Relaxed structures: Pm-3m NiAl(110) on I4/mmm Sr4As2O(001)

6 cells of NiAl(110) on 3 of Sr4As2O(001), with [1-11] along [010]; the film is strained by +3.7% and −2.2% in the plane and −0.6% along its normal. The learned potential PET-MAD placed the film on the substrate, for up to three pairs of terminations. DFT then relaxed up to 6 Å on each side of the interface, with the rest of the substrate held and the rest of the film rigid, and the same atoms of each slab alone.

The interface (36 Al, 18 As, 36 Ni, 9 O and 36 Sr atoms), relaxed in r2SCAN+rVV10:
135
Lattice="4.8388 0 0 0 14.5165 0 0 0 48" pbc="T T F"
Sr 0.001 0.007 6.786
Sr 0.001 4.846 6.786
Sr 0.001 9.684 6.786
As 2.416 2.415 7.319
As 2.416 7.254 7.319
As 2.416 12.093 7.319
O 0 -0.001 9.39
O 0 4.838 9.39
O 0 9.676 9.39
Sr 2.418 0 9.516
Sr 4.836 2.42 9.518
Sr 2.418 4.838 9.516
Sr 4.836 7.259 9.518
Sr 2.418 9.677 9.516
Sr 4.836 12.098 9.518
As 2.419 2.419 11.775
As 2.419 7.258 11.775
As 2.419 12.097 11.775
Sr 0 0 12.384
Sr 0 4.839 12.384
Sr 0 9.678 12.384
Sr 2.419 2.419 14.886
Sr 2.419 7.258 14.886
Sr 2.419 12.097 14.886
As 0 0 15.496
As 0 4.839 15.496
As 0 9.678 15.496
Sr 2.419 0 17.711
Sr 0 2.419 17.711
O 2.419 2.419 17.711
Sr 2.419 4.839 17.711
Sr 0 7.258 17.711
O 2.419 7.258 17.711
Sr 2.419 9.678 17.711
Sr 0 12.097 17.711
O 2.419 12.097 17.711
As 0 0 19.926
As 0 4.839 19.926
As 0 9.678 19.926
Sr 2.419 2.419 20.535
Sr 2.419 7.258 20.535
Sr 2.419 12.097 20.535
Sr 0 0 23.038
Sr 0 4.839 23.038
Sr 0 9.678 23.038
As 2.419 2.419 23.647
As 2.419 7.258 23.647
As 2.419 12.097 23.647
O 0.043 4.845 25.724
O 0.002 9.676 25.74
O 4.796 14.507 25.722
Sr 0.001 2.416 25.759
Sr 2.464 4.849 25.801
Sr 2.422 9.677 25.845
Sr 2.375 14.501 25.799
Sr 0.024 7.261 25.867
Sr 4.815 12.091 25.874
As 2.421 2.416 27.927
As 2.495 7.256 28.165
As 2.346 12.091 28.165
Sr 4.597 0.078 28.527
Sr 0.229 4.755 28.522
Sr 0.012 9.671 28.599
Al 2.449 2.404 30.648
Ni 1.721 12.104 30.826
Ni 3.187 7.216 30.857
Al 0.779 7.213 31.119
Al 4.129 12.109 31.13
Al 2.449 9.661 31.157
Al 0.944 0.022 31.321
Ni 3.363 0.059 31.316
Ni 0.03 2.399 31.284
Ni 1.546 4.747 31.312
Al 3.966 4.777 31.332
Ni 0.029 9.659 31.36
Al 2.434 6.074 33.121
Al 4.004 8.374 33.124
Al 0.902 10.944 33.122
Al 2.472 13.242 33.119
Ni 1.707 1.239 33.222
Al 4.104 1.214 33.223
Al 0.804 3.587 33.219
Ni 3.2 3.56 33.228
Ni 0.028 6.026 33.228
Ni 1.6 8.457 33.156
Ni 3.306 10.86 33.16
Ni 0.041 13.295 33.228
Ni 0.035 9.657 35.144
Ni 0.034 2.401 35.213
Al 2.453 2.399 35.223
Ni 1.651 4.814 35.175
Al 4.055 4.819 35.183
Al 0.838 7.249 35.179
Ni 3.252 7.233 35.154
Al 2.454 9.658 35.159
Ni 1.656 12.083 35.153
Al 4.071 12.068 35.179
Al 0.853 14.498 35.183
Ni 3.257 14.502 35.175
Ni 1.647 1.191 37.188
Al 4.067 1.19 37.18
Al 0.841 3.61 37.18
Ni 3.26 3.61 37.188
Ni 0.034 6.029 37.188
Al 2.454 6.029 37.18
Ni 1.647 8.449 37.188
Al 4.067 8.449 37.18
Al 0.841 10.868 37.18
Ni 3.26 10.868 37.188
Ni 0.034 13.288 37.188
Al 2.454 13.288 37.18
Ni 0.033 2.401 39.143
Ni 1.646 4.821 39.143
Ni 3.259 7.24 39.143
Ni 0.033 9.659 39.143
Ni 1.646 12.079 39.143
Ni 3.259 14.498 39.143
Al 2.452 2.401 39.196
Al 4.065 4.821 39.196
Al 0.839 7.24 39.196
Al 2.452 9.659 39.196
Al 4.065 12.079 39.196
Al 0.839 14.498 39.196
Ni 1.647 1.191 41.1
Ni 3.26 3.611 41.1
Ni 0.034 6.03 41.1
Ni 1.647 8.449 41.1
Ni 3.26 10.869 41.1
Ni 0.034 13.288 41.1
Al 4.066 1.193 41.242
Al 0.84 3.613 41.242
Al 2.453 6.032 41.242
Al 4.066 8.451 41.242
Al 0.84 10.871 41.242
Al 2.453 13.29 41.242

The strained slab of Pm-3m NiAl(110) alone (36 Al and 36 Ni atoms), relaxed in r2SCAN+rVV10:
72
Lattice="4.8388 0 0 0 14.5165 0 0 0 24" pbc="T T F"
Al 2.453 2.401 6.911
Al 4.066 4.82 6.91
Al 0.841 7.239 6.91
Al 2.454 9.659 6.91
Al 4.067 12.078 6.911
Al 0.841 14.497 6.91
Ni 0.034 2.4 7.097
Ni 1.647 4.819 7.097
Ni 3.26 7.239 7.097
Ni 0.034 9.658 7.097
Ni 1.647 12.077 7.097
Ni 3.26 14.498 7.098
Ni 1.647 1.19 9.011
Al 4.067 1.19 8.988
Al 0.841 3.609 8.987
Ni 3.26 3.61 9.011
Ni 0.034 6.029 9.011
Al 2.454 6.029 8.987
Ni 1.647 8.449 9.011
Al 4.067 8.448 8.987
Al 0.841 10.868 8.987
Ni 3.26 10.867 9.011
Ni 0.034 13.287 9.011
Al 2.454 13.287 8.987
Ni 0.035 2.399 10.986
Al 2.454 2.399 11
Ni 1.648 4.819 10.986
Al 4.067 4.819 11
Al 0.841 7.238 11
Ni 3.261 7.238 10.986
Ni 0.035 9.658 10.985
Al 2.454 9.658 11
Ni 1.648 12.077 10.985
Al 4.067 12.077 11
Al 0.841 14.496 11
Ni 3.261 14.496 10.986
Ni 1.648 1.189 13.004
Al 4.067 1.189 12.996
Al 0.842 3.608 12.996
Ni 3.261 3.608 13.004
Ni 0.035 6.028 13.004
Al 2.454 6.028 12.996
Ni 1.648 8.447 13.004
Al 4.067 8.447 12.996
Al 0.842 10.867 12.996
Ni 3.261 10.867 13.004
Ni 0.035 13.286 13.004
Al 2.454 13.286 12.996
Ni 0.034 2.4 14.959
Al 2.453 2.4 15.012
Ni 1.647 4.819 14.959
Al 4.066 4.819 15.012
Al 0.84 7.238 15.012
Ni 3.26 7.238 14.959
Ni 0.034 9.658 14.959
Al 2.453 9.658 15.012
Ni 1.647 12.077 14.959
Al 4.066 12.077 15.012
Al 0.84 14.497 15.012
Ni 3.26 14.497 14.959
Ni 1.647 1.19 16.916
Ni 3.26 3.609 16.916
Ni 0.034 6.028 16.916
Ni 1.647 8.448 16.916
Ni 3.26 10.867 16.916
Ni 0.034 13.287 16.916
Al 4.067 1.192 17.057
Al 0.841 3.611 17.057
Al 2.454 6.03 17.057
Al 4.067 8.45 17.057
Al 0.841 10.869 17.057
Al 2.454 13.289 17.057
